Relaxed surfaces of TaNi2Te2 (Pnma)

Miller indices refer to the conventional cell with roughly a = 6.5 Å, b = 3.6 Å, c = 17.6 Å. A slab's termination, or an adsorbate's site, needn't be the most stable one. Unless it was free, the lattice is the bulk crystal's, which may come from another functional.

A (001) slab (8 Ni, 4 Ta and 8 Te atoms), relaxed in RPBE:
20
Lattice="3.5669 0 0 0 6.4444 0 0 0 29.4769" pbc="T T F"
Te 2.675 3.881 6.322
Te 0.892 0.659 6.583
Ni 2.675 1.924 7.949
Ni 2.675 5.839 7.949
Ta 0.892 3.881 8.644
Ta 0.892 0.659 9.572
Ni 2.675 2.616 10.268
Ni 2.675 5.146 10.268
Te 0.892 3.881 11.634
Te 2.675 0.659 11.896
Te 0.892 5.785 17.581
Te 2.675 2.563 17.843
Ni 0.892 1.298 19.208
Ni 0.892 3.828 19.209
Ta 2.675 5.785 19.904
Ta 2.675 2.563 20.833
Ni 0.892 0.606 21.528
Ni 0.892 4.521 21.528
Te 2.675 5.786 22.894
Te 0.892 2.563 23.155

A (001) slab with H added as an adsorbate (1 H, 16 Ni, 8 Ta and 16 Te atoms), relaxed in RPBE with the first 28 atoms held:
41
Lattice="-7.1338 0 0 -3.5669 -6.4444 0 0 0 29.4769" pbc="T T F"
Te -8.026 -2.563 5.072
Te -4.459 -2.563 5.072
Te -9.809 -5.786 5.333
Te -6.242 -5.786 5.333
Ni -8.026 -4.521 6.699
Ni -4.459 -4.521 6.699
Ni -4.459 -0.606 6.699
Ni -0.892 -0.606 6.699
Ta -6.242 -2.563 7.394
Ta -2.675 -2.563 7.394
Ta -9.809 -5.785 8.322
Ta -6.242 -5.785 8.322
Ni -8.026 -3.828 9.018
Ni -4.459 -3.828 9.018
Ni -4.459 -1.298 9.018
Ni -0.892 -1.298 9.018
Te -6.242 -2.563 10.384
Te -2.675 -2.563 10.384
Te -8.026 -5.785 10.646
Te -4.459 -5.785 10.646
Te -6.242 -0.659 16.331
Te -2.675 -0.659 16.331
Te -8.026 -3.881 16.593
Te -4.459 -3.881 16.593
Ni -9.809 -5.146 17.958
Ni -6.242 -5.146 17.958
Ni -6.242 -2.616 17.959
Ni -2.675 -2.616 17.959
Ta -4.485 -0.659 18.639
Ta -0.829 -0.569 18.639
H -1.656 -2.267 19.171
Ta -7.954 -3.984 19.617
Ta -4.482 -3.877 19.607
Ni -6.211 -5.851 20.284
Ni -9.815 -5.835 20.285
Ni -6.267 -1.922 20.294
Ni -2.72 -1.912 20.354
Te -4.476 -0.644 21.635
Te -0.884 -0.646 21.682
Te -6.215 -3.883 21.923
Te -2.656 -3.889 21.911

A (001) slab with H added as an adsorbate (1 H, 16 Ni, 8 Ta and 16 Te atoms), relaxed in RPBE with the first 28 atoms held:
41
Lattice="-7.1338 0 0 -3.5669 -6.4444 0 0 0 29.4769" pbc="T T F"
Te -8.026 -2.563 5.072
Te -4.459 -2.563 5.072
Te -9.809 -5.786 5.333
Te -6.242 -5.786 5.333
Ni -8.026 -4.521 6.699
Ni -4.459 -4.521 6.699
Ni -4.459 -0.606 6.699
Ni -0.892 -0.606 6.699
Ta -6.242 -2.563 7.394
Ta -2.675 -2.563 7.394
Ta -9.809 -5.785 8.322
Ta -6.242 -5.785 8.322
Ni -8.026 -3.828 9.018
Ni -4.459 -3.828 9.018
Ni -4.459 -1.298 9.018
Ni -0.892 -1.298 9.018
Te -6.242 -2.563 10.384
Te -2.675 -2.563 10.384
Te -8.026 -5.785 10.646
Te -4.459 -5.785 10.646
Te -6.242 -0.659 16.331
Te -2.675 -0.659 16.331
Te -8.026 -3.881 16.593
Te -4.459 -3.881 16.593
Ni -9.809 -5.146 17.958
Ni -6.242 -5.146 17.958
Ni -6.242 -2.616 17.959
Ni -2.675 -2.616 17.959
Ta -4.458 -0.651 18.656
Ta -0.892 -0.667 18.657
Ta -4.459 -3.881 19.54
Ta -8.025 -3.881 19.592
Ni -9.831 -5.838 20.29
Ni -6.219 -5.838 20.29
Ni -6.219 -1.925 20.29
Ni -2.697 -1.925 20.29
H -8.025 -3.881 21.5
Te -0.891 -0.724 21.657
Te -4.458 -0.593 21.657
Te -6.059 -3.881 21.919
Te -2.858 -3.881 21.918

A (001) slab with S added as an adsorbate (16 Ni, 1 S, 8 Ta and 16 Te atoms), relaxed in RPBE with the first 28 atoms held:
41
Lattice="-7.1338 0 0 -3.5669 -6.4444 0 0 0 29.4769" pbc="T T F"
Te -8.026 -2.563 5.072
Te -4.459 -2.563 5.072
Te -9.809 -5.786 5.333
Te -6.242 -5.786 5.333
Ni -8.026 -4.521 6.699
Ni -4.459 -4.521 6.699
Ni -4.459 -0.606 6.699
Ni -0.892 -0.606 6.699
Ta -6.242 -2.563 7.394
Ta -2.675 -2.563 7.394
Ta -9.809 -5.785 8.322
Ta -6.242 -5.785 8.322
Ni -8.026 -3.828 9.018
Ni -4.459 -3.828 9.018
Ni -4.459 -1.298 9.018
Ni -0.892 -1.298 9.018
Te -6.242 -2.563 10.384
Te -2.675 -2.563 10.384
Te -8.026 -5.785 10.646
Te -4.459 -5.785 10.646
Te -6.242 -0.659 16.331
Te -2.675 -0.659 16.331
Te -8.026 -3.881 16.593
Te -4.459 -3.881 16.593
Ni -9.809 -5.146 17.958
Ni -6.242 -5.146 17.958
Ni -6.242 -2.616 17.959
Ni -2.675 -2.616 17.959
Ta -4.459 -0.659 18.65
Ta -0.892 -0.658 18.587
Ta -8.026 -3.884 19.581
Ta -4.459 -3.878 19.581
Ni -9.828 -5.841 20.287
Ni -6.223 -5.841 20.287
Ni -6.262 -1.921 20.288
Ni -2.656 -1.921 20.288
Te -4.459 -0.659 21.625
Te -0.892 -0.659 21.63
Te -6.237 -3.881 21.903
Te -2.68 -3.881 21.903
S -0.892 -0.648 23.935

A (001) slab with S added as an adsorbate (16 Ni, 1 S, 8 Ta and 16 Te atoms), relaxed in RPBE with the first 28 atoms held:
41
Lattice="-7.1338 0 0 -3.5669 -6.4444 0 0 0 29.4769" pbc="T T F"
Te -8.026 -2.563 5.072
Te -4.459 -2.563 5.072
Te -9.809 -5.786 5.333
Te -6.242 -5.786 5.333
Ni -8.026 -4.521 6.699
Ni -4.459 -4.521 6.699
Ni -4.459 -0.606 6.699
Ni -0.892 -0.606 6.699
Ta -6.242 -2.563 7.394
Ta -2.675 -2.563 7.394
Ta -9.809 -5.785 8.322
Ta -6.242 -5.785 8.322
Ni -8.026 -3.828 9.018
Ni -4.459 -3.828 9.018
Ni -4.459 -1.298 9.018
Ni -0.892 -1.298 9.018
Te -6.242 -2.563 10.384
Te -2.675 -2.563 10.384
Te -8.026 -5.785 10.646
Te -4.459 -5.785 10.646
Te -6.242 -0.659 16.331
Te -2.675 -0.659 16.331
Te -8.026 -3.881 16.593
Te -4.459 -3.881 16.593
Ni -9.809 -5.146 17.958
Ni -6.242 -5.146 17.958
Ni -6.242 -2.616 17.959
Ni -2.675 -2.616 17.959
Ta -4.459 -0.677 18.662
Ta -0.892 -0.641 18.662
Ta -4.459 -3.881 19.456
Ta -8.026 -3.881 19.573
Ni -9.794 -5.795 20.304
Ni -6.257 -5.795 20.304
Ni -6.255 -1.968 20.304
Ni -2.662 -1.968 20.304
Te -4.459 -0.673 21.626
Te -0.892 -0.644 21.625
Te -6.188 -3.881 22.007
Te -2.729 -3.881 22.007
S -8.026 -3.881 23.775
